Relaxed surfaces of Nb2Se3 (P21/m)

Miller indices refer to the conventional cell with roughly a = 6.5 Å, b = 3.4 Å, c = 9.2 Å, beta = 103.4°. A slab's termination, or an adsorbate's site, needn't be the most stable one. Unless it was free, the lattice is the bulk crystal's, which may come from another functional.

A (10-1) slab (8 Nb and 12 Se atoms), relaxed in RPBE:
20
Lattice="3.4739 0 0 0 10.0797 0 0 0 24.6608" pbc="T T F"
Se 0.868 1.474 6.316
Se 2.605 8.445 6.41
Se 2.605 4.669 6.567
Nb 0.868 6.548 7.164
Nb 2.605 2.195 8.113
Nb 0.868 9.709 8.12
Nb 2.605 5.357 9.073
Se 0.868 7.236 9.668
Se 0.868 3.458 9.822
Se 2.605 0.35 9.917
Se 0.868 6.824 14.744
Se 2.605 3.717 14.839
Se 2.605 10.018 14.993
Nb 0.868 1.817 15.588
Nb 0.868 4.98 16.547
Nb 2.605 7.545 16.541
Nb 2.605 0.627 17.497
Se 0.868 2.506 18.093
Se 2.605 5.701 18.344
Se 0.868 8.809 18.251

A (10-1) slab with N added as an adsorbate (1 N, 16 Nb and 24 Se atoms), relaxed in RPBE with the first 24 atoms held:
41
Lattice="6.9479 0 0 0 10.0797 0 0 0 24.6608" pbc="T T F"
Se 0.868 1.474 5.066
Se 4.342 1.474 5.066
Se 2.605 8.445 5.16
Se 6.079 8.445 5.16
Se 2.605 4.669 5.317
Se 6.079 4.669 5.317
Nb 0.868 6.548 5.914
Nb 4.342 6.548 5.914
Nb 2.605 2.195 6.863
Nb 6.079 2.195 6.863
Nb 0.868 9.709 6.87
Nb 4.342 9.709 6.87
Nb 2.605 5.357 7.823
Nb 6.079 5.357 7.823
Se 0.868 7.236 8.418
Se 4.342 7.236 8.418
Se 0.868 3.458 8.572
Se 4.342 3.458 8.572
Se 2.605 0.35 8.667
Se 6.079 0.35 8.667
Se 0.868 6.824 13.494
Se 4.342 6.824 13.494
Se 2.605 3.717 13.589
Se 6.079 3.717 13.589
Se 2.615 10.036 13.919
Se 6.071 10.037 13.922
Nb 4.343 1.893 14.384
Nb 0.87 1.837 14.453
Nb 0.867 5.01 15.332
Nb 4.344 5.003 15.302
Nb 2.62 7.503 15.322
Nb 6.065 7.499 15.324
Nb 2.438 0.574 16.48
Nb 6.239 0.575 16.482
Se 4.34 2.398 16.88
Se 0.866 2.731 16.867
Se 4.342 8.804 17.046
Se 2.631 5.636 17.145
Se 6.053 5.633 17.148
Se 0.868 8.295 17.237
N 0.867 0.136 17.659

A (10-1) slab with N added as an adsorbate (1 N, 16 Nb and 24 Se atoms), relaxed in RPBE with the first 24 atoms held:
41
Lattice="6.9479 0 0 0 10.0797 0 0 0 24.6608" pbc="T T F"
Se 0.868 1.474 5.066
Se 4.342 1.474 5.066
Se 2.605 8.445 5.16
Se 6.079 8.445 5.16
Se 2.605 4.669 5.317
Se 6.079 4.669 5.317
Nb 0.868 6.548 5.914
Nb 4.342 6.548 5.914
Nb 2.605 2.195 6.863
Nb 6.079 2.195 6.863
Nb 0.868 9.709 6.87
Nb 4.342 9.709 6.87
Nb 2.605 5.357 7.823
Nb 6.079 5.357 7.823
Se 0.868 7.236 8.418
Se 4.342 7.236 8.418
Se 0.868 3.458 8.572
Se 4.342 3.458 8.572
Se 2.605 0.35 8.667
Se 6.079 0.35 8.667
Se 0.868 6.824 13.494
Se 4.342 6.824 13.494
Se 2.605 3.717 13.589
Se 6.079 3.717 13.589
Se 2.615 10.074 14.048
Se 6.07 10.074 14.048
Nb 0.868 1.881 14.514
Nb 4.342 1.931 14.482
Nb 4.342 5.022 15.341
Nb 0.868 5.186 15.414
Nb 2.672 7.582 15.412
Nb 6.013 7.582 15.412
N 0.868 7.592 16.036
Nb 2.592 0.764 16.563
Nb 6.093 0.764 16.563
Se 0.868 2.803 16.889
Se 4.342 2.618 16.988
Se 2.694 5.643 17.23
Se 5.991 5.643 17.23
Se 4.342 8.825 17.177
Se 0.868 9.926 18.217

A (10-1) slab with N added as an adsorbate (1 N, 16 Nb and 24 Se atoms), relaxed in RPBE with the first 24 atoms held:
41
Lattice="6.9479 0 0 0 10.0797 0 0 0 24.6608" pbc="T T F"
Se 0.868 1.474 5.066
Se 4.342 1.474 5.066
Se 2.605 8.445 5.16
Se 6.079 8.445 5.16
Se 2.605 4.669 5.317
Se 6.079 4.669 5.317
Nb 0.868 6.548 5.914
Nb 4.342 6.548 5.914
Nb 2.605 2.195 6.863
Nb 6.079 2.195 6.863
Nb 0.868 9.709 6.87
Nb 4.342 9.709 6.87
Nb 2.605 5.357 7.823
Nb 6.079 5.357 7.823
Se 0.868 7.236 8.418
Se 4.342 7.236 8.418
Se 0.868 3.458 8.572
Se 4.342 3.458 8.572
Se 2.605 0.35 8.667
Se 6.079 0.35 8.667
Se 0.868 6.824 13.494
Se 4.342 6.824 13.494
Se 2.605 3.717 13.589
Se 6.079 3.717 13.589
Se 2.605 0.065 13.926
Se 6.079 9.989 13.881
Nb 0.752 1.847 14.411
Nb 4.459 1.847 14.411
Nb 0.998 4.998 15.291
Nb 4.213 4.998 15.291
Nb 2.606 7.549 15.33
Nb 6.079 7.553 15.306
Nb 6.08 0.663 16.361
Se 0.834 2.608 16.828
Se 4.377 2.608 16.828
Se 6.079 5.651 17.029
Nb 2.606 0.581 17.079
Se 0.801 8.694 17.065
Se 4.411 8.694 17.065
Se 2.605 5.734 17.173
N 2.606 0.688 18.779

A (10-1) slab (16 Nb and 24 Se atoms), relaxed in RPBE with the first 24 atoms held:
40
Lattice="6.9479 0 0 0 10.0797 0 0 0 24.6608" pbc="T T F"
Se 0.868 1.474 5.066
Se 4.342 1.474 5.066
Se 2.605 8.445 5.16
Se 6.079 8.445 5.16
Se 2.605 4.669 5.317
Se 6.079 4.669 5.317
Nb 0.868 6.548 5.914
Nb 4.342 6.548 5.914
Nb 2.605 2.195 6.863
Nb 6.079 2.195 6.863
Nb 0.868 9.709 6.87
Nb 4.342 9.709 6.87
Nb 2.605 5.357 7.823
Nb 6.079 5.357 7.823
Se 0.868 7.236 8.418
Se 4.342 7.236 8.418
Se 0.868 3.458 8.572
Se 4.342 3.458 8.572
Se 2.605 0.35 8.667
Se 6.079 0.35 8.667
Se 0.868 6.824 13.494
Se 4.342 6.824 13.494
Se 2.605 3.717 13.589
Se 6.079 3.717 13.589
Se 2.605 10.021 13.745
Se 6.08 10.021 13.745
Nb 0.869 1.821 14.342
Nb 4.343 1.819 14.341
Nb 0.868 4.981 15.298
Nb 4.342 4.98 15.296
Nb 2.605 7.55 15.293
Nb 6.08 7.55 15.293
Nb 2.607 0.627 16.251
Nb 6.078 0.627 16.251
Se 0.868 2.507 16.849
Se 4.342 2.507 16.849
Se 0.869 8.81 17.004
Se 4.342 8.811 17.007
Se 2.606 5.705 17.095
Se 6.078 5.705 17.095

A (112) slab (20 Nb and 30 Se atoms), relaxed in r2SCAN+rVV10:
50
Lattice="7.4018 0 0 1.2585 11.4606 0 0 0 26.7081" pbc="T T F"
Se 3.388 5.397 7.136
Se 1.139 8.351 8.126
Se 4.878 8.606 8.424
Se 7.293 0.698 8.479
Nb 3.207 3.301 8.498
Se 3.395 0.665 8.573
Nb 2.697 10.214 8.809
Nb 6.959 10.201 8.907
Nb 4.669 5.894 9.213
Se 5.332 3.519 9.722
Se 1.128 3.833 9.705
Se 6.874 6.537 10.571
Nb 1.642 1.455 10.666
Nb 8.328 8.712 10.708
Se 3.059 6.866 10.896
Nb 3.259 4.203 11.105
Nb 5.249 8.439 11.186
Se 3.088 10.307 11.27
Se 6.67 10.601 11.34
Se 6.981 2.005 12.049
Se 3.61 1.795 12.143
Se 5.223 4.642 12.979
Nb 6.613 6.761 13.145
Nb 1.311 11.199 13.077
Se 1.529 4.933 13.245
Se 1.339 8.43 13.464
Nb 1.557 2.164 13.631
Nb 3.656 6.602 13.563
Se 5.047 8.72 13.729
Se 5.401 0.107 14.565
Se 3.288 11.358 14.659
Se 3.6 2.762 15.368
Se 7.182 3.056 15.438
Nb 5.021 4.924 15.522
Nb 7.011 9.159 15.603
Se 7.211 6.496 15.812
Nb 7.369 0.447 16.042
Nb 1.941 4.65 16
Se 3.395 6.825 16.138
Se 1.74 9.529 17.004
Se 4.937 9.843 16.986
Nb 5.601 7.468 17.495
Nb 3.31 3.162 17.801
Nb 7.572 3.148 17.899
Se 5.616 1.237 18.135
Se 1.718 1.204 18.229
Nb 7.062 10.062 18.21
Se 5.391 4.757 18.284
Se 1.729 5.012 18.582
Se 6.881 7.966 19.572

A (11-1) slab (16 Nb and 24 Se atoms), relaxed in r2SCAN+rVV10:
40
Lattice="7.4018 0 0 -3.5693 9.19 0 0 0 26.5645" pbc="T T F"
Se 1.866 5.855 7.235
Se -1.968 5.736 7.589
Se 1.471 0.006 8.256
Nb 3.447 7.532 8.496
Se 5.202 0.146 8.606
Nb 3.527 4.762 8.945
Nb 0.352 4.919 9.09
Nb -0.167 1.301 9.611
Se 1.901 3.074 9.958
Se 5.727 3.432 10.038
Se 0.041 6.964 10.438
Se 3.995 6.482 10.746
Nb 2.217 8.546 11.051
Nb 1.709 5.238 11.499
Se 3.729 0.828 11.684
Se 0.43 0.585 11.903
Nb -1.173 5.381 12.078
Nb 5.782 2.028 12.526
Se 0.455 3.689 13.102
Se 4.122 4.063 13.1
Se 2.284 7.141 13.465
Se -1.45 7.514 13.462
Nb 0.625 9.175 14.038
Nb 0.178 5.823 14.487
Se 2.144 1.428 14.662
Se 6.247 1.185 14.881
Nb 4.698 5.966 15.066
Nb 4.189 2.657 15.514
Se 2.411 4.722 15.818
Se -1.037 4.239 16.126
Se 0.679 7.771 16.527
Se -2.896 8.129 16.606
Nb 2.741 0.713 16.953
Nb -1.348 6.284 17.475
Nb 2.879 6.441 17.62
Se 4.773 1.867 17.958
Nb 2.96 3.671 18.068
Se 1.103 2.008 18.308
Se 0.973 5.467 18.976
Se 4.54 5.348 19.329

A (013) slab (20 Nb and 30 Se atoms), relaxed in r2SCAN+rVV10:
50
Lattice="6.5479 0 0 -2.2157 13.6959 0 0 0 25.4446" pbc="T T F"
Se 5.198 7.15 7.286
Se 2.823 11.598 7.255
Se 0.137 2.558 7.396
Nb 5.653 0.233 7.954
Nb -0.384 4.991 8.049
Se 1.919 5.756 8.508
Se 3.705 1.401 8.831
Se -0.452 10.46 8.776
Nb 0.471 7.818 8.88
Nb 1.119 12.593 8.909
Se 2.771 8.946 9.551
Nb 3.477 11.407 9.803
Se -1.503 13.639 9.883
Se 4.685 4.555 9.993
Nb 6.067 2.364 10.169
Nb 0.43 5.509 10.636
Se 1.725 3.226 10.926
Se -0.63 7.898 11.147
Nb 0.986 10.088 11.083
Se 1.69 12.529 11.336
Se 2.739 6.35 11.867
Nb 3.348 8.817 12.074
Se -1.637 11.042 12.119
Se 4.651 1.99 12.215
Nb 3.936 13.632 12.391
Nb 0.396 2.673 13.053
Se 1.897 0.619 13.23
Se -0.579 5.263 13.326
Nb 0.985 7.488 13.371
Se 1.594 9.955 13.578
Se 2.643 3.776 14.108
Se 4.962 8.407 14.297
Nb 3.347 6.217 14.362
Se 2.608 13.079 14.518
Nb 3.902 10.796 14.809
Nb 0.481 0.245 15.276
Se -0.353 11.75 15.452
Se 5.835 2.666 15.562
Nb 0.856 4.898 15.642
Se 1.561 7.359 15.894
Nb 3.214 3.712 16.536
Se 2.843 1.208 16.613
Nb 3.861 8.487 16.564
Se 4.784 5.845 16.669
Se 2.414 10.549 16.936
Nb 4.716 11.314 17.396
Nb 0.895 2.377 17.491
Se 6.411 0.051 18.049
Se 1.509 4.707 18.19
Se -0.866 9.155 18.159

A (011) slab (16 Nb and 24 Se atoms), relaxed in r2SCAN+rVV10:
40
Lattice="6.5479 0 0 -2.2157 9.6066 0 0 0 27.0673" pbc="T T F"
Se -0.412 4.273 7.313
Se 5.082 0.784 7.615
Se 2.196 6.895 7.956
Nb 4.019 5.262 8.357
Nb 0.373 1.992 8.74
Se 2.716 3.196 8.726
Nb 3.848 8.746 9.228
Se 1.841 0.049 9.365
Nb 1.013 4.986 9.598
Se -1.361 6.556 10.108
Se -0.642 3.164 10.692
Nb 3.416 4.44 10.96
Se 2.457 9.32 11.181
Nb 0.425 0.811 11.457
Se 1.69 6.163 11.749
Se 2.71 2.199 12.069
Nb 3.92 7.573 12.398
Nb 0.951 3.931 12.723
Se -0.355 8.589 12.675
Se 4.888 5.189 13.229
Se 5.992 1.937 13.838
Nb 3.382 3.195 14.344
Se 2.471 8.144 14.392
Nb -1.803 9.16 14.67
Se 1.622 4.927 14.998
Se 2.643 0.964 15.318
Nb 3.907 6.316 15.61
Se -0.34 7.413 15.887
Nb 0.917 2.687 16.108
Se 4.974 3.962 16.375
Se 5.694 0.571 16.959
Nb 3.319 2.141 17.469
Se 2.491 7.078 17.702
Nb -1.731 7.987 17.839
Se 1.616 3.931 18.342
Nb 3.959 5.135 18.327
Nb 0.313 1.864 18.711
Se 2.136 0.232 19.111
Se -0.749 6.343 19.452
Se 4.745 2.854 19.754

A (113) slab (24 Nb and 36 Se atoms), relaxed in r2SCAN+rVV10 with the first 23 atoms held:
60
Lattice="7.4018 0 0 2.8677 13.5743 0 0 0 27.5236" pbc="T T F"
Nb 6.902 11.231 11.55
Se 4.573 13.068 11.78
Nb 1.614 2.229 11.863
Se 8.213 13.365 12.068
Se 6.884 7.087 12.732
Nb 3.213 4.649 12.937
Se 3.122 7.384 13.02
Nb 8.195 9.221 13.25
Se 3.615 2.155 13.376
Se 7.005 2.43 13.439
Nb 5.293 8.939 13.566
Se 2.964 10.776 13.796
Nb 2.873 13.511 13.879
Se 6.604 11.072 14.084
Se 5.275 4.795 14.748
Nb 1.604 2.356 14.953
Se 1.513 5.091 15.036
Nb 6.586 6.928 15.266
Se 4.874 13.437 15.393
Se 5.396 0.137 15.456
Nb 3.684 6.646 15.583
Se 8.756 8.483 15.813
Nb 8.665 11.218 15.896
Se 4.89 9.325 7.069
Nb 4.919 7.079 7.993
Se 2.666 11.691 8.522
Se 6.436 11.968 8.911
Se 2.799 6.69 9.211
Nb 6.257 9.155 9.178
Se 6.961 6.698 9.252
Nb 4.141 13.526 9.418
Se 3.33 1.775 9.628
Se 7.193 1.955 9.6
Nb 8.565 13.456 9.603
Nb 3.082 4.269 10.175
Se 8.499 9.41 10.651
Nb 4.888 7.112 10.785
Se 4.652 9.74 11.04
Nb 9.835 11.57 11.126
Se 5.229 4.501 11.324
Se 1.08 4.691 11.527
Se 5.01 8.764 16.15
Se 3.604 2.634 16.734
Se 7.175 2.837 16.833
Nb 7.379 0.142 16.966
Nb 5.039 4.785 17.294
Se 3.374 11.222 17.392
Se 6.571 11.537 17.458
Nb 7.214 9.118 17.63
Nb 1.868 4.341 17.663
Se 7.079 6.317 17.853
Se 3.348 6.478 18.133
Nb 8.711 11.525 18.683
Se 5.575 0.505 19.114
Nb 3.296 2.512 19.176
Se 1.679 0.521 19.277
Nb 7.476 2.474 19.25
Se 8.58 9.224 19.692
Se 5.342 3.89 19.943
Se 1.67 4.165 20.258

A (31-2) slab (24 Nb and 36 Se atoms), relaxed in r2SCAN+rVV10:
60
Lattice="10.5383 0 0 4.4555 10.6338 0 0 0 27.7728" pbc="T T F"
Se 8.839 3.489 7.608
Se 5.046 4.043 8.214
Se 11.204 6.434 8.61
Nb 2.951 5.147 9.126
Se 7.301 6.698 9.161
Nb 10.437 4.155 9.348
Nb 7.493 4.169 9.588
Se 4.022 7.296 9.853
Se 6.649 1.624 10.048
Nb 4.54 2.97 10.461
Se 9.888 9.07 10.507
Se 2.027 3.317 10.616
Nb 9.355 6.37 10.638
Nb 12.221 7.874 10.721
Se 6.369 9.732 10.81
Se 9.152 3.923 11.444
Nb 6.163 7.283 11.524
Se 13.427 9.956 11.583
Nb 3.256 5.524 11.723
Se 5.754 4.513 11.937
Nb 6.664 0.011 12.404
Se 4.211 1.203 12.501
Se 11.423 6.229 12.47
Nb 8.097 9.157 12.567
Se 11.16 1.588 12.948
Se 8.127 6.684 12.991
Nb 5.155 9.57 13.055
Se 7.817 2.014 13.527
Nb 12.611 8.296 13.45
Se 4.512 7.118 13.589
Se 3.066 3.959 14.184
Se 10.3 9.063 14.246
Nb 5.506 2.781 14.322
Nb 2.424 1.507 14.717
Se 9.989 4.393 14.781
Se 6.957 9.489 14.825
Nb 10.02 1.921 15.206
Se 6.694 4.848 15.303
Se 13.906 9.874 15.271
Nb 6.997 0.432 15.369
Se 12.363 6.564 15.836
Nb 4.323 5.554 16.05
Se 4.69 1.121 16.19
Nb 11.954 3.794 16.248
Se 8.965 7.154 16.328
Se 1.21 1.345 16.963
Nb 5.895 3.203 17.052
Nb 8.762 4.707 17.135
Se 5.551 7.76 17.157
Se 8.229 2.007 17.266
Nb 13.577 8.107 17.311
Se 11.468 9.453 17.725
Se 3.557 3.781 17.919
Nb 10.624 6.908 18.184
Nb 7.68 6.922 18.425
Se 10.816 4.379 18.611
Nb 4.627 5.93 18.647
Se 6.913 4.643 19.163
Se 13.071 7.034 19.559
Se 9.278 7.589 20.165

A (101) slab (12 Nb and 18 Se atoms), relaxed in r2SCAN+rVV10:
30
Lattice="3.4513 0 0 0 12.537 0 0 0 27.6324" pbc="T T F"
Se 0.863 2.729 7.397
Se 0.863 11.522 7.628
Nb 2.588 0.826 8.098
Se 0.863 7.773 8.071
Nb 0.863 5.245 8.437
Nb 2.588 7.069 9.85
Se 2.588 4.5 10.089
Nb 0.863 11.975 10.209
Se 2.588 1.327 10.493
Se 2.588 9.947 10.781
Se 0.863 7.174 12.031
Se 0.863 3.23 12.609
Nb 2.588 5.138 12.656
Se 0.863 0.005 12.965
Nb 0.863 9.988 12.962
Se 2.588 9.149 14.667
Nb 2.588 11.703 14.67
Nb 0.863 4.017 14.976
Se 2.588 5.924 15.024
Se 2.588 1.981 15.601
Se 0.863 11.744 16.852
Se 0.863 7.827 17.139
Nb 2.588 9.716 17.423
Se 0.863 4.654 17.544
Nb 0.863 2.085 17.782
Nb 2.588 3.909 19.196
Nb 0.863 8.328 19.534
Se 2.588 1.382 19.561
Se 2.588 10.17 20.004
Se 2.588 6.425 20.236

A (102) slab (16 Nb and 24 Se atoms), relaxed in r2SCAN+rVV10:
40
Lattice="3.4513 0 0 0 17.7431 0 0 0 27.2333" pbc="T T F"
Se 2.588 6.956 6.97
Se 0.863 1.557 7.285
Se 0.863 14.249 7.898
Nb 0.863 16.941 8.275
Nb 0.863 6.071 8.533
Se 0.863 10.683 9.049
Nb 2.588 12.584 9.059
Nb 2.588 1.312 9.186
Se 2.588 4.252 9.355
Se 2.588 16.633 10.061
Se 0.863 7.511 10.598
Se 2.588 13.699 11.245
Se 0.863 2.005 11.258
Nb 0.863 11.805 11.432
Nb 0.863 5.034 11.457
Nb 2.588 0.214 12.36
Nb 2.588 7.131 12.483
Se 2.588 10.043 12.604
Se 0.863 16.105 12.822
Se 2.588 4.701 13.292
Se 0.863 13.043 13.942
Se 2.588 1.638 14.411
Se 0.863 7.7 14.629
Nb 0.863 10.612 14.75
Nb 0.863 17.53 14.873
Nb 2.588 5.938 15.801
Nb 2.588 12.709 15.776
Se 0.863 4.044 15.989
Se 2.588 15.738 15.976
Se 2.588 10.232 16.635
Se 0.863 1.11 17.173
Se 0.863 13.491 17.878
Nb 0.863 16.431 18.047
Nb 0.863 5.159 18.174
Se 2.588 7.06 18.184
Nb 2.588 11.672 18.7
Nb 2.588 0.802 18.958
Se 2.588 3.494 19.335
Se 2.588 16.186 19.949
Se 0.863 10.787 20.263

A (21-1) slab (20 Nb and 30 Se atoms), relaxed in r2SCAN+rVV10:
50
Lattice="9.5142 0 0 -4.0288 8.998 0 0 0 28.0703" pbc="T T F"
Se 8.368 0.009 7.438
Se 2.064 6.027 8.154
Se 7.398 3.411 9.024
Nb -0.487 1.524 9.265
Nb 0.199 4.715 9.282
Se 5.263 5.967 9.44
Nb 3.481 8.005 9.541
Se 5.218 0.178 9.741
Nb 3.113 4.792 10.115
Se 1.526 2.829 10.297
Se -0.845 6.621 10.517
Nb 6.92 1.599 11.01
Se 8.95 0.066 11.272
Nb 7.049 4.85 11.382
Se 4.835 3.318 11.604
Nb 0.551 4.833 11.904
Se 2.76 6.417 11.925
Se 2.561 0.537 12.077
Nb 0.653 8.196 12.156
Se -1.147 3.09 12.747
Se 6.215 6.724 12.905
Se 6.384 0.471 13.433
Nb 4.105 1.636 13.748
Nb 4.528 5.059 13.808
Se 2.263 3.563 13.934
Se 0.218 6.448 14.136
Nb -2.048 4.952 14.263
Nb -1.625 8.375 14.322
Se 0.125 0.542 14.637
Se 5.78 3.287 15.165
Se 3.628 6.922 15.323
Nb 1.827 1.815 15.914
Se 3.948 0.476 15.994
Se -0.28 3.594 16.146
Nb 1.929 5.178 16.167
Se -2.354 6.694 16.466
Nb 4.945 5.162 16.689
Se 7.073 0.947 16.799
Nb 5.074 8.412 17.061
Se 3.325 3.391 17.553
Se 0.954 7.183 17.774
Nb -0.633 5.22 17.955
Se 1.291 0.836 18.33
Nb 8.514 2.007 18.529
Se 6.732 4.044 18.63
Nb 2.281 5.296 18.788
Nb 2.967 8.487 18.805
Se 4.596 6.601 19.046
Se 0.416 3.984 19.916
Se 7.655 1.004 20.633
